Relaxed structures from a DFT study of a neutral P atom on C's site in H-covered diamond(001)-2×1

They can include metastable forms and reference structures, such as a clean host or a free molecule. Learned potentials proposed many of the starting structures, and made any amorphous part.

A slab (C223H32P, net moment 1 μB), relaxed in r2SCAN+rVV10 with the first 48 atoms held:
256
Lattice="10.0618 0 0 0 10.0618 0 0 0 25" pbc="T T F"
H 1.184 0 6
H 3.847 0 6
H 6.215 0 6
H 8.878 0 6
H 1.184 2.515 6
H 3.847 2.515 6
H 6.215 2.515 6
H 8.878 2.515 6
H 1.184 5.031 6
H 3.847 5.031 6
H 6.215 5.031 6
H 8.878 5.031 6
H 1.184 7.546 6
H 3.847 7.546 6
H 6.215 7.546 6
H 8.878 7.546 6
C 0.8 0 7.01
C 4.231 0 7.01
C 5.831 0 7.01
C 9.262 0 7.01
C 0.8 2.515 7.01
C 4.231 2.515 7.01
C 5.831 2.515 7.01
C 9.262 2.515 7.01
C 0.8 5.031 7.01
C 4.231 5.031 7.01
C 5.831 5.031 7.01
C 9.262 5.031 7.01
C 0.8 7.546 7.01
C 4.231 7.546 7.01
C 5.831 7.546 7.01
C 9.262 7.546 7.01
C 1.258 1.258 7.785
C 3.773 1.258 7.785
C 6.289 1.258 7.785
C 8.804 1.258 7.785
C 1.258 3.773 7.785
C 3.773 3.773 7.785
C 6.289 3.773 7.785
C 8.804 3.773 7.785
C 1.258 6.289 7.785
C 3.773 6.289 7.785
C 6.289 6.289 7.785
C 8.804 6.289 7.785
C 1.258 8.804 7.785
C 3.773 8.804 7.785
C 6.289 8.804 7.785
C 8.804 8.804 7.785
C 2.515 1.257 8.623
C 7.546 1.257 8.623
C 2.515 3.773 8.623
C 7.546 3.773 8.623
C 2.515 6.289 8.623
C 7.546 6.289 8.623
C 2.515 8.804 8.623
C 7.546 8.804 8.622
C 0 1.257 8.782
C 5.031 1.257 8.782
C 0 3.773 8.782
C 5.031 3.773 8.781
C 0 6.289 8.782
C 5.031 6.289 8.782
C 0 8.804 8.781
C 5.031 8.804 8.781
C 2.516 -0.001 9.547
C 2.515 2.515 9.546
C 7.546 2.515 9.545
C 2.515 5.031 9.546
C 7.546 5.031 9.545
C 2.515 7.547 9.547
C 7.546 7.548 9.545
C 7.546 10.06 9.545
C 0 -0.001 9.634
C 5.031 -0.001 9.634
C 0 2.515 9.633
C 5.031 2.515 9.633
C 0 5.031 9.633
C 5.031 5.031 9.633
C 0 7.547 9.634
C 5.031 7.547 9.634
C 1.269 2.515 10.481
C 3.762 2.515 10.481
C 6.301 2.514 10.48
C 8.792 2.514 10.48
C 1.269 5.032 10.481
C 3.762 5.032 10.481
C 6.301 5.032 10.48
C 8.792 5.032 10.48
C 1.269 7.548 10.482
C 3.762 7.548 10.482
C 6.301 7.548 10.48
C 8.792 7.548 10.48
C 1.269 10.061 10.482
C 3.762 10.061 10.482
C 6.301 10.06 10.48
C 8.792 10.06 10.48
C 1.27 1.256 11.37
C 3.761 1.256 11.37
C 6.304 1.254 11.368
C 8.789 1.254 11.368
C 1.269 3.773 11.369
C 3.761 3.773 11.369
C 6.303 3.773 11.369
C 8.789 3.773 11.369
C 1.27 6.29 11.37
C 3.761 6.29 11.37
C 6.304 6.292 11.368
C 8.789 6.292 11.368
C 1.271 8.804 11.374
C 3.76 8.804 11.374
C 6.302 8.804 11.372
C 8.791 8.804 11.372
C 2.516 1.255 12.264
C 5.036 1.252 12.253
C 7.546 1.255 12.263
C 10.057 1.252 12.253
C 2.516 3.773 12.262
C 5.034 3.773 12.254
C 7.546 3.773 12.264
C 10.059 3.773 12.254
C 2.516 6.292 12.264
C 5.036 6.295 12.253
C 7.546 6.291 12.263
C 10.057 6.295 12.253
C 0 8.804 12.261
C 2.516 8.804 12.268
C 5.031 8.804 12.261
C 7.546 8.804 12.265
C 7.546 -0.001 13.15
C 2.515 2.514 13.144
C 5.043 2.505 13.142
C 7.546 2.513 13.147
C 10.05 2.505 13.142
C 2.516 5.033 13.144
C 5.043 5.042 13.142
C 7.546 5.033 13.147
C 10.05 5.042 13.142
C 7.546 7.547 13.15
C 2.516 0 13.155
C 2.516 7.547 13.154
C 5.032 7.548 13.157
C 10.06 7.548 13.157
C 5.032 10.061 13.157
C 10.06 10.061 13.157
C 1.252 2.497 14.021
C 3.779 2.497 14.021
C 6.307 2.512 14.043
C 8.785 2.512 14.043
C 1.252 5.049 14.021
C 3.779 5.049 14.021
C 6.308 5.035 14.043
C 8.785 5.035 14.043
C 1.271 7.549 14.049
C 3.76 7.549 14.049
C 6.303 7.547 14.044
C 8.79 7.547 14.044
C 1.272 10.059 14.049
C 3.76 10.059 14.049
C 6.303 10.061 14.044
C 8.79 10.061 14.044
C 1.265 1.252 14.944
C 3.766 1.252 14.944
C 6.305 1.256 14.935
C 8.788 1.256 14.935
C 1.162 3.773 14.862
C 3.869 3.773 14.862
C 6.321 3.773 14.937
C 8.772 3.773 14.937
C 1.265 6.295 14.944
C 3.766 6.295 14.944
C 6.305 6.29 14.935
C 8.788 6.29 14.935
C 1.27 8.804 14.943
C 3.761 8.804 14.943
C 6.303 8.804 14.934
C 8.79 8.804 14.934
C 5.036 1.254 15.781
C 10.057 1.254 15.781
C 5.071 3.773 15.781
C 10.022 3.773 15.781
C 5.036 6.292 15.781
C 10.057 6.293 15.781
C 5.034 8.804 15.778
C 10.059 8.804 15.778
C 2.516 1.22 15.905
C 7.546 1.256 15.88
P 2.515 3.773 15.927
C 7.546 3.773 15.88
C 2.515 6.326 15.905
C 7.546 6.291 15.88
C 2.516 8.804 15.897
C 7.546 8.804 15.876
C 5.041 2.507 16.641
C 10.052 2.507 16.641
C 5.041 5.039 16.641
C 10.052 5.039 16.641
C 5.037 7.549 16.633
C 10.056 7.549 16.632
C 5.037 10.059 16.633
C 10.056 10.059 16.632
C 7.546 2.514 16.807
C 7.546 5.032 16.808
C 2.516 7.565 16.83
C 7.546 7.55 16.803
C 2.515 10.043 16.83
C 7.546 10.058 16.803
C 2.516 2.393 16.947
C 2.515 5.153 16.947
C 6.211 2.512 17.625
C 8.882 2.512 17.625
C 6.211 5.035 17.625
C 8.882 5.035 17.625
C 1.152 7.552 17.636
C 3.879 7.552 17.636
C 6.211 7.551 17.616
C 8.882 7.551 17.616
C 1.152 10.056 17.636
C 3.879 10.056 17.636
C 6.211 10.058 17.616
C 8.882 10.058 17.616
C 1.136 2.489 17.681
C 3.895 2.489 17.681
C 1.136 5.057 17.68
C 3.895 5.057 17.68
C 5.874 1.247 18.438
C 9.219 1.247 18.438
C 5.864 3.773 18.441
C 9.23 3.773 18.441
C 5.874 6.299 18.438
C 9.219 6.299 18.438
C 0.792 8.804 18.443
C 4.239 8.804 18.443
C 5.86 8.804 18.432
C 9.233 8.804 18.432
C 0.767 1.237 18.469
C 4.264 1.238 18.47
C 0.785 3.773 18.472
C 4.245 3.773 18.472
C 0.767 6.309 18.469
C 4.264 6.309 18.469
H 6.318 1.245 19.438
H 8.775 1.245 19.438
H 6.3 3.773 19.444
H 8.793 3.773 19.444
H 6.318 6.302 19.438
H 8.775 6.302 19.438
H 6.292 8.804 19.436
H 8.801 8.804 19.436
H 1.184 1.228 19.481
H 3.848 1.229 19.481
H 1.193 3.773 19.487
H 3.837 3.773 19.487
H 1.183 6.318 19.481
H 3.848 6.318 19.481
H 1.213 8.804 19.453
H 3.818 8.804 19.453

A slab (C223H32P, net moment 1 μB), relaxed in r2SCAN+rVV10 with the first 48 atoms held:
256
Lattice="10.0618 0 0 0 10.0618 0 0 0 25" pbc="T T F"
H 1.184 0 6
H 3.847 0 6
H 6.215 0 6
H 8.878 0 6
H 1.184 2.515 6
H 3.847 2.515 6
H 6.215 2.515 6
H 8.878 2.515 6
H 1.184 5.031 6
H 3.847 5.031 6
H 6.215 5.031 6
H 8.878 5.031 6
H 1.184 7.546 6
H 3.847 7.546 6
H 6.215 7.546 6
H 8.878 7.546 6
C 0.8 0 7.01
C 4.231 0 7.01
C 5.831 0 7.01
C 9.262 0 7.01
C 0.8 2.515 7.01
C 4.231 2.515 7.01
C 5.831 2.515 7.01
C 9.262 2.515 7.01
C 0.8 5.031 7.01
C 4.231 5.031 7.01
C 5.831 5.031 7.01
C 9.262 5.031 7.01
C 0.8 7.546 7.01
C 4.231 7.546 7.01
C 5.831 7.546 7.01
C 9.262 7.546 7.01
C 1.258 1.258 7.785
C 3.773 1.258 7.785
C 6.289 1.258 7.785
C 8.804 1.258 7.785
C 1.258 3.773 7.785
C 3.773 3.773 7.785
C 6.289 3.773 7.785
C 8.804 3.773 7.785
C 1.258 6.289 7.785
C 3.773 6.289 7.785
C 6.289 6.289 7.785
C 8.804 6.289 7.785
C 1.258 8.804 7.785
C 3.773 8.804 7.785
C 6.289 8.804 7.785
C 8.804 8.804 7.785
C 2.515 1.257 8.623
C 7.546 1.257 8.623
C 2.515 3.773 8.623
C 7.546 3.773 8.623
C 2.515 6.289 8.623
C 7.546 6.289 8.623
C 2.516 8.804 8.623
C 7.546 8.804 8.623
C 0 1.257 8.781
C 5.031 1.257 8.782
C 0 3.773 8.781
C 5.031 3.773 8.782
C 0 6.289 8.781
C 5.031 6.289 8.782
C 0 8.804 8.78
C 5.031 8.804 8.782
C 2.515 -0.001 9.547
C 7.547 -0.001 9.547
C 2.515 2.515 9.546
C 7.547 2.515 9.546
C 2.515 5.031 9.546
C 7.547 5.031 9.546
C 2.515 7.547 9.547
C 7.547 7.547 9.547
C 5.031 -0.001 9.634
C 0 2.515 9.633
C 5.031 2.515 9.634
C 0 5.031 9.633
C 5.031 5.031 9.634
C 0 7.548 9.632
C 5.031 7.547 9.634
C 0 10.06 9.632
C 1.268 2.514 10.48
C 3.761 2.515 10.481
C 6.301 2.515 10.481
C 8.794 2.514 10.481
C 1.268 5.032 10.48
C 3.761 5.032 10.481
C 6.301 5.032 10.481
C 8.794 5.032 10.481
C 1.268 7.548 10.48
C 3.762 7.548 10.482
C 6.3 7.548 10.482
C 8.794 7.548 10.48
C 1.268 10.06 10.48
C 3.762 10.061 10.482
C 6.3 10.061 10.482
C 8.794 10.06 10.48
C 1.268 1.254 11.368
C 3.759 1.256 11.37
C 6.303 1.256 11.37
C 8.794 1.254 11.368
C 1.268 3.773 11.369
C 3.758 3.773 11.37
C 6.303 3.773 11.37
C 8.794 3.773 11.369
C 1.268 6.293 11.368
C 3.759 6.291 11.37
C 6.303 6.291 11.37
C 8.794 6.293 11.368
C 1.27 8.804 11.372
C 3.76 8.804 11.374
C 6.302 8.804 11.374
C 8.792 8.804 11.372
C 0 1.255 12.26
C 2.509 1.251 12.258
C 5.031 1.254 12.259
C 7.553 1.251 12.258
C 0 3.773 12.261
C 2.511 3.773 12.259
C 5.031 3.773 12.257
C 7.551 3.773 12.259
C 0 6.292 12.26
C 2.509 6.296 12.258
C 5.031 6.292 12.259
C 7.553 6.296 12.258
C 0 8.804 12.262
C 2.514 8.804 12.266
C 5.031 8.804 12.263
C 7.547 8.804 12.266
C 2.501 2.503 13.134
C 5.031 2.513 13.149
C 7.56 2.503 13.135
C 2.501 5.044 13.135
C 5.031 5.033 13.149
C 7.56 5.044 13.135
C 5.031 -0.001 13.16
C 0 2.513 13.156
C 0 5.034 13.156
C 0 7.548 13.159
C 2.513 7.549 13.151
C 5.031 7.547 13.16
C 7.549 7.549 13.151
C 0 10.061 13.159
C 2.513 10.06 13.151
C 7.549 10.06 13.151
C 1.267 2.511 14.045
C 3.734 2.494 14.02
C 6.327 2.494 14.02
C 8.795 2.511 14.045
C 1.267 5.036 14.045
C 8.795 5.036 14.045
C 3.734 5.052 14.02
C 6.327 5.052 14.02
C 1.272 7.548 14.048
C 8.79 7.548 14.048
C 3.756 7.55 14.048
C 6.305 7.55 14.048
C 1.272 10.06 14.048
C 3.756 10.058 14.048
C 6.305 10.058 14.048
C 8.79 10.06 14.048
C 3.752 1.248 14.943
C 6.31 1.248 14.943
C 1.269 1.255 14.939
C 8.792 1.255 14.939
C 1.253 3.773 14.938
C 3.632 3.773 14.86
C 6.429 3.773 14.86
C 8.809 3.773 14.938
C 1.269 6.292 14.939
C 3.752 6.298 14.943
C 6.31 6.298 14.943
C 8.792 6.292 14.939
C 1.271 8.804 14.94
C 3.758 8.804 14.943
C 6.304 8.804 14.943
C 8.791 8.804 14.94
C 5.031 1.213 15.789
C 0 1.255 15.779
C 0 3.773 15.778
P 5.031 3.773 15.787
C 0 6.291 15.779
C 5.031 6.333 15.789
C 0 8.804 15.778
C 5.031 8.804 15.785
C 2.512 1.252 15.892
C 7.55 1.252 15.892
C 2.475 3.773 15.894
C 7.586 3.773 15.894
C 2.512 6.294 15.892
C 7.55 6.294 15.892
C 2.514 8.804 15.89
C 7.547 8.804 15.89
C 0 2.513 16.63
C 0 5.033 16.63
C 0 7.548 16.631
C 5.031 7.567 16.642
C 5.031 10.042 16.642
C 0 10.06 16.631
C 5.031 2.387 16.727
C 5.031 5.16 16.727
C 2.506 2.505 16.827
C 7.556 2.505 16.827
C 2.506 5.041 16.827
C 7.556 5.041 16.827
C 2.513 7.55 16.822
C 7.549 7.55 16.822
C 2.513 10.058 16.822
C 7.549 10.058 16.822
C 1.161 2.513 17.627
C 8.901 2.513 17.627
C 1.161 5.034 17.627
C 8.901 5.034 17.627
C 1.165 7.548 17.626
C 8.897 7.548 17.626
C 3.862 7.555 17.638
C 6.2 7.555 17.638
C 1.165 10.06 17.626
C 3.862 10.053 17.638
C 6.2 10.053 17.638
C 8.897 10.06 17.626
C 3.846 2.486 17.684
C 6.215 2.486 17.684
C 3.846 5.06 17.684
C 6.215 5.06 17.684
C 0.809 1.255 18.438
C 9.253 1.255 18.438
C 0.809 3.773 18.437
C 9.253 3.773 18.437
C 0.809 6.291 18.438
C 9.253 6.291 18.438
C 0.81 8.804 18.438
C 4.218 8.804 18.447
C 5.844 8.804 18.447
C 9.252 8.804 18.438
C 4.212 1.226 18.491
C 5.85 1.226 18.491
C 4.221 3.773 18.47
C 5.841 3.773 18.47
C 4.211 6.32 18.491
C 5.85 6.32 18.491
H 1.236 1.257 19.446
H 8.826 1.257 19.446
H 1.235 3.773 19.445
H 8.827 3.773 19.445
H 1.236 6.289 19.446
H 8.826 6.289 19.446
H 1.236 8.804 19.445
H 8.825 8.804 19.445
H 3.785 1.195 19.497
H 6.276 1.195 19.497
H 3.804 3.773 19.481
H 6.258 3.773 19.481
H 3.785 6.351 19.497
H 6.276 6.351 19.497
H 3.792 8.804 19.455
H 6.27 8.804 19.455

A slab (C223H32P, net moment 1 μB), relaxed in r2SCAN+rVV10 with the first 48 atoms held:
256
Lattice="10.0618 0 0 0 10.0618 0 0 0 25" pbc="T T F"
H 1.184 0 6
H 3.847 0 6
H 6.215 0 6
H 8.878 0 6
H 1.184 2.515 6
H 3.847 2.515 6
H 6.215 2.515 6
H 8.878 2.515 6
H 1.184 5.031 6
H 3.847 5.031 6
H 6.215 5.031 6
H 8.878 5.031 6
H 1.184 7.546 6
H 3.847 7.546 6
H 6.215 7.546 6
H 8.878 7.546 6
C 0.8 0 7.01
C 4.231 0 7.01
C 5.831 0 7.01
C 9.262 0 7.01
C 0.8 2.515 7.01
C 4.231 2.515 7.01
C 5.831 2.515 7.01
C 9.262 2.515 7.01
C 0.8 5.031 7.01
C 4.231 5.031 7.01
C 5.831 5.031 7.01
C 9.262 5.031 7.01
C 0.8 7.546 7.01
C 4.231 7.546 7.01
C 5.831 7.546 7.01
C 9.262 7.546 7.01
C 1.258 1.258 7.785
C 3.773 1.258 7.785
C 6.289 1.258 7.785
C 8.804 1.258 7.785
C 1.258 3.773 7.785
C 3.773 3.773 7.785
C 6.289 3.773 7.785
C 8.804 3.773 7.785
C 1.258 6.289 7.785
C 3.773 6.289 7.785
C 6.289 6.289 7.785
C 8.804 6.289 7.785
C 1.258 8.804 7.785
C 3.773 8.804 7.785
C 6.289 8.804 7.785
C 8.804 8.804 7.785
C 2.515 1.257 8.623
C 7.547 1.257 8.623
C 2.515 3.774 8.623
C 7.547 3.774 8.623
C 2.515 6.29 8.624
C 7.547 6.29 8.623
C 2.515 8.803 8.624
C 7.547 8.803 8.623
C 5.031 1.257 8.782
C 10.06 1.257 8.781
C 5.031 3.774 8.782
C 10.06 3.774 8.781
C 5.031 6.29 8.782
C 10.06 6.29 8.781
C 5.031 8.803 8.782
C 10.06 8.803 8.781
C 2.514 2.515 9.545
C 7.548 2.515 9.545
C 2.514 5.033 9.546
C 7.549 5.035 9.544
C 2.515 7.546 9.549
C 7.547 7.546 9.548
C 2.514 10.06 9.546
C 7.549 10.058 9.544
C 5.033 2.515 9.633
C 10.059 2.515 9.632
C 5.033 5.033 9.633
C 10.058 5.035 9.631
C 5.031 7.546 9.636
C 10.06 7.546 9.635
C 5.033 10.06 9.633
C 10.058 10.058 9.631
C 1.265 2.515 10.477
C 3.762 2.515 10.479
C 6.305 2.515 10.478
C 8.793 2.516 10.484
C 1.262 5.038 10.476
C 3.762 5.035 10.481
C 6.307 5.038 10.477
C 8.793 5.034 10.483
C 1.268 7.546 10.485
C 3.762 7.546 10.486
C 6.301 7.546 10.485
C 8.793 7.546 10.485
C 1.262 10.055 10.476
C 3.762 10.058 10.481
C 6.307 10.055 10.477
C 8.793 10.059 10.483
C 1.256 1.245 11.358
C 6.316 1.246 11.359
C 3.76 1.255 11.366
C 8.792 1.255 11.373
C 1.256 3.786 11.358
C 3.76 3.776 11.366
C 6.316 3.785 11.359
C 8.792 3.776 11.373
C 1.268 6.291 11.375
C 3.76 6.29 11.377
C 6.304 6.291 11.375
C 8.791 6.29 11.377
C 1.268 8.802 11.375
C 3.76 8.803 11.377
C 6.304 8.802 11.375
C 8.791 8.803 11.377
C 2.492 1.236 12.24
C 5.055 1.237 12.237
C 2.492 3.795 12.24
C 5.055 3.794 12.237
C 7.553 1.253 12.268
C 10.056 1.253 12.264
C 7.553 3.778 12.268
C 10.056 3.778 12.264
C 2.513 6.293 12.27
C 5.033 6.293 12.266
C 7.548 6.29 12.271
C 10.061 6.291 12.267
C 2.513 8.8 12.27
C 5.033 8.8 12.266
C 7.548 8.802 12.271
C 10.061 8.802 12.267
C 2.395 2.516 13.069
C 5.152 2.515 13.082
C 7.567 2.515 13.156
C 10.043 2.516 13.164
C 2.508 5.04 13.159
C 5.039 5.04 13.165
C 7.55 5.034 13.157
C 10.059 5.034 13.164
C -0.001 7.546 13.166
C 2.514 7.546 13.161
C 5.033 7.546 13.166
C 7.548 7.546 13.159
C 2.508 10.053 13.159
C 5.039 10.053 13.165
C 7.55 10.059 13.157
C 10.059 10.059 13.164
C 1.231 2.516 14.054
P 3.759 2.515 14.061
C 6.345 2.515 14.052
C 8.791 2.515 14.054
C 1.268 5.036 14.056
C 6.308 5.036 14.055
C 8.79 5.033 14.055
C 3.758 5.073 14.06
C 1.271 7.546 14.056
C 3.759 7.546 14.058
C 6.306 7.546 14.055
C 8.79 7.546 14.055
C 3.758 10.02 14.06
C 1.268 10.057 14.056
C 6.308 10.057 14.055
C 8.79 10.059 14.055
C 6.311 1.25 14.948
C 8.791 1.255 14.947
C 6.311 3.781 14.948
C 8.791 3.776 14.947
C 6.306 6.292 14.949
C 8.791 6.29 14.947
C 6.306 8.801 14.949
C 8.791 8.803 14.947
C 3.753 1.135 15.04
C 1.263 1.249 14.951
C 1.263 3.782 14.951
C 3.753 3.896 15.04
C 1.269 6.292 14.951
C 3.76 6.309 14.953
C 1.269 8.801 14.951
C 3.76 8.784 14.953
C 5.053 1.235 15.82
C 10.058 1.255 15.79
C 5.053 3.796 15.82
C 10.058 3.776 15.79
C 5.037 6.295 15.793
C 10.06 6.29 15.788
C 5.037 8.798 15.793
C 10.06 8.803 15.788
C 2.496 1.232 15.936
C 7.55 1.255 15.898
C 2.496 3.799 15.936
C 7.55 3.776 15.898
C 2.512 6.295 15.905
C 7.548 6.29 15.896
C 2.512 8.798 15.905
C 7.548 8.803 15.896
C -0.001 2.515 16.641
C 10.06 5.035 16.643
C 5.036 7.546 16.648
C 10.059 7.546 16.641
C 10.06 10.058 16.643
C 5.036 2.516 16.655
C 5.047 5.046 16.663
C 5.047 10.047 16.663
C 2.514 2.516 16.845
C 7.548 2.515 16.824
C 7.549 5.034 16.827
C 2.512 7.546 16.834
C 7.547 7.546 16.824
C 7.549 10.059 16.827
C 2.504 5.046 16.853
C 2.504 10.047 16.853
C 1.161 2.515 17.642
C 3.868 2.515 17.647
C 6.204 2.515 17.642
C 8.893 2.515 17.632
C 1.158 5.038 17.648
C 6.208 5.039 17.649
C 8.893 5.033 17.633
C 1.16 7.546 17.64
C 3.867 7.546 17.641
C 6.203 7.546 17.639
C 8.891 7.546 17.631
C 1.158 10.054 17.648
C 3.868 10.056 17.65
C 6.208 10.054 17.649
C 8.892 10.06 17.633
C 3.868 5.037 17.65
C 9.245 1.257 18.445
C 9.245 3.774 18.445
C 9.242 6.291 18.446
C 9.242 8.802 18.446
C 0.803 1.256 18.452
C 4.227 1.255 18.457
C 5.849 1.256 18.455
C 0.803 3.775 18.452
C 4.227 3.776 18.457
C 5.849 3.775 18.455
C 0.798 6.292 18.455
C 4.226 6.293 18.459
C 5.851 6.295 18.458
C 0.798 8.8 18.455
C 4.226 8.8 18.458
C 5.851 8.798 18.458
H 1.225 1.258 19.462
H 3.802 1.258 19.466
H 6.275 1.26 19.462
H 8.815 1.258 19.451
H 1.225 3.772 19.462
H 3.803 3.773 19.466
H 6.275 3.771 19.462
H 8.815 3.773 19.451
H 1.222 6.295 19.464
H 3.8 6.297 19.466
H 6.276 6.302 19.466
H 8.809 6.291 19.451
H 1.221 8.798 19.464
H 3.8 8.797 19.466
H 6.276 8.791 19.466
H 8.809 8.802 19.451

A slab (C223H32P, net moment 1 μB), relaxed in r2SCAN+rVV10 with the first 48 atoms held:
256
Lattice="10.0618 0 0 0 10.0618 0 0 0 25" pbc="T T F"
H 1.184 0 6
H 3.847 0 6
H 6.215 0 6
H 8.878 0 6
H 1.184 2.515 6
H 3.847 2.515 6
H 6.215 2.515 6
H 8.878 2.515 6
H 1.184 5.031 6
H 3.847 5.031 6
H 6.215 5.031 6
H 8.878 5.031 6
H 1.184 7.546 6
H 3.847 7.546 6
H 6.215 7.546 6
H 8.878 7.546 6
C 0.8 0 7.01
C 4.231 0 7.01
C 5.831 0 7.01
C 9.262 0 7.01
C 0.8 2.515 7.01
C 4.231 2.515 7.01
C 5.831 2.515 7.01
C 9.262 2.515 7.01
C 0.8 5.031 7.01
C 4.231 5.031 7.01
C 5.831 5.031 7.01
C 9.262 5.031 7.01
C 0.8 7.546 7.01
C 4.231 7.546 7.01
C 5.831 7.546 7.01
C 9.262 7.546 7.01
C 1.258 1.258 7.785
C 3.773 1.258 7.785
C 6.289 1.258 7.785
C 8.804 1.258 7.785
C 1.258 3.773 7.785
C 3.773 3.773 7.785
C 6.289 3.773 7.785
C 8.804 3.773 7.785
C 1.258 6.289 7.785
C 3.773 6.289 7.785
C 6.289 6.289 7.785
C 8.804 6.289 7.785
C 1.258 8.804 7.785
C 3.773 8.804 7.785
C 6.289 8.804 7.785
C 8.804 8.804 7.785
C 2.507 1.246 8.613
C 7.548 1.256 8.627
C 2.515 3.773 8.619
C 7.548 3.773 8.629
C 2.507 6.3 8.613
C 7.548 6.29 8.627
C 2.514 8.804 8.626
C 7.547 8.804 8.627
C 5.046 1.246 8.773
C 10.061 1.256 8.786
C -0.001 3.773 8.787
C 5.034 3.773 8.779
C 5.046 6.301 8.773
C 10.061 6.29 8.786
C -0.001 8.804 8.785
C 5.034 8.804 8.784
C 2.497 2.491 9.524
C 2.497 5.056 9.525
C 5.053 2.494 9.616
C 7.551 2.513 9.554
C 10.058 2.513 9.64
C 7.551 5.033 9.554
C 10.058 5.033 9.64
C 5.053 5.052 9.616
C -0.001 7.548 9.64
C 7.549 7.548 9.554
C 2.513 7.553 9.552
C 5.037 7.552 9.64
C -0.001 10.061 9.64
C 2.513 10.056 9.552
C 5.036 10.056 9.64
C 7.549 10.061 9.554
C 3.757 2.393 10.407
C 3.757 5.153 10.407
C 1.26 2.507 10.493
C 6.31 2.509 10.494
C 8.794 2.514 10.494
C 1.26 5.039 10.493
C 6.31 5.038 10.494
C 8.794 5.032 10.494
C 1.267 7.549 10.492
C 6.304 7.55 10.492
C 8.794 7.547 10.492
C 3.763 7.567 10.492
C 3.763 10.041 10.492
C 1.267 10.059 10.492
C 6.304 10.058 10.492
C 8.794 10.061 10.492
C 3.76 1.215 11.384
C 1.265 1.252 11.386
C 6.308 1.252 11.387
C 8.792 1.255 11.386
C 1.229 3.773 11.39
P 3.762 3.773 11.387
C 6.346 3.773 11.391
C 8.793 3.773 11.388
C 1.265 6.294 11.386
C 3.76 6.331 11.384
C 6.308 6.294 11.387
C 8.792 6.291 11.386
C 1.269 8.804 11.386
C 3.762 8.804 11.386
C 6.305 8.804 11.386
C 8.792 8.804 11.385
C 2.508 1.248 12.283
C 5.04 1.249 12.279
C 7.551 1.254 12.283
C 10.059 1.254 12.279
C 7.568 3.773 12.286
C 10.042 3.773 12.281
C 2.508 6.298 12.283
C 5.04 6.297 12.279
C 7.551 6.292 12.283
C 10.059 6.292 12.279
C -0.001 8.804 12.277
C 2.514 8.804 12.281
C 5.034 8.804 12.277
C 7.549 8.804 12.281
C 2.394 3.773 12.374
C 5.154 3.773 12.363
C 2.492 2.494 13.202
C 5.056 2.494 13.207
C 7.554 2.51 13.173
C 10.056 2.511 13.18
C 7.553 5.036 13.173
C 10.056 5.036 13.18
C 2.492 5.053 13.202
C 5.056 5.052 13.207
C 7.549 7.548 13.169
C 10.061 7.548 13.176
C 2.513 7.551 13.171
C 5.034 7.55 13.178
C 2.513 10.058 13.171
C 5.034 10.058 13.178
C 7.549 10.06 13.169
C 10.061 10.06 13.176
C 1.258 2.502 14.086
C 3.759 2.513 14.077
C 6.319 2.503 14.084
C 8.79 2.512 14.07
C 1.258 5.044 14.086
C 3.759 5.033 14.077
C 6.319 5.043 14.084
C 8.79 5.034 14.069
C 1.269 7.549 14.067
C 3.759 7.548 14.065
C 6.307 7.549 14.067
C 8.79 7.548 14.065
C 1.269 10.059 14.067
C 3.759 10.061 14.065
C 6.307 10.059 14.067
C 8.79 10.06 14.066
C 1.264 1.25 14.967
C 3.759 1.254 14.961
C 6.31 1.251 14.966
C 8.79 1.254 14.96
C 1.267 3.773 14.966
C 3.759 3.773 14.963
C 6.308 3.773 14.965
C 8.791 3.773 14.959
C 1.264 6.296 14.967
C 3.759 6.293 14.961
C 6.31 6.296 14.966
C 8.79 6.292 14.96
C 1.27 8.804 14.958
C 3.759 8.804 14.956
C 6.305 8.804 14.957
C 8.79 8.804 14.957
C 5.033 1.256 15.798
C 10.058 1.253 15.802
C 5.033 3.773 15.799
C 10.059 3.773 15.801
C 5.033 6.291 15.798
C 10.058 6.293 15.802
C 5.032 8.804 15.794
C 10.06 8.804 15.797
C 2.514 1.255 15.908
C 7.549 1.254 15.91
C 2.513 3.773 15.909
C 7.549 3.773 15.909
C 2.514 6.291 15.908
C 7.549 6.293 15.91
C 2.515 8.804 15.904
C 7.548 8.804 15.906
C 5.032 2.514 16.649
C 5.031 5.032 16.649
C 5.031 7.548 16.648
C 5.031 10.061 16.648
C 10.06 2.514 16.651
C 10.06 5.032 16.651
C 10.06 7.549 16.652
C 10.059 10.059 16.652
C 2.515 2.514 16.834
C 7.548 2.514 16.835
C 2.515 5.032 16.834
C 7.548 5.032 16.836
C 2.515 7.548 16.833
C 7.548 7.548 16.836
C 2.515 10.06 16.833
C 7.548 10.06 16.836
C 1.167 -0.001 17.642
C 3.864 -0.001 17.64
C 6.198 -0.001 17.641
C 1.167 2.515 17.642
C 3.864 2.515 17.64
C 6.198 2.515 17.641
C 8.894 2.515 17.644
C 1.167 5.032 17.642
C 3.864 5.032 17.64
C 6.198 5.032 17.641
C 8.895 5.032 17.644
C 1.167 7.548 17.642
C 3.864 7.548 17.64
C 6.198 7.548 17.641
C 8.894 7.548 17.645
C 8.894 10.06 17.645
C 0.812 1.257 18.453
C 4.219 1.257 18.451
C 5.842 1.257 18.451
C 9.251 1.257 18.455
C 0.811 3.773 18.453
C 4.22 3.773 18.451
C 5.842 3.773 18.451
C 9.251 3.773 18.454
C 0.812 6.289 18.453
C 4.219 6.29 18.451
C 5.842 6.29 18.451
C 9.251 6.29 18.455
C 0.812 8.804 18.455
C 4.219 8.804 18.452
C 5.841 8.804 18.452
C 9.252 8.804 18.457
H 1.239 1.257 19.46
H 3.793 1.257 19.459
H 6.267 1.257 19.459
H 8.826 1.258 19.463
H 1.238 3.773 19.46
H 3.793 3.773 19.458
H 6.268 3.773 19.459
H 8.826 3.773 19.462
H 1.239 6.289 19.46
H 3.793 6.29 19.459
H 6.267 6.29 19.459
H 8.826 6.289 19.463
H 1.241 8.805 19.461
H 3.792 8.805 19.459
H 6.267 8.804 19.46
H 8.826 8.804 19.465
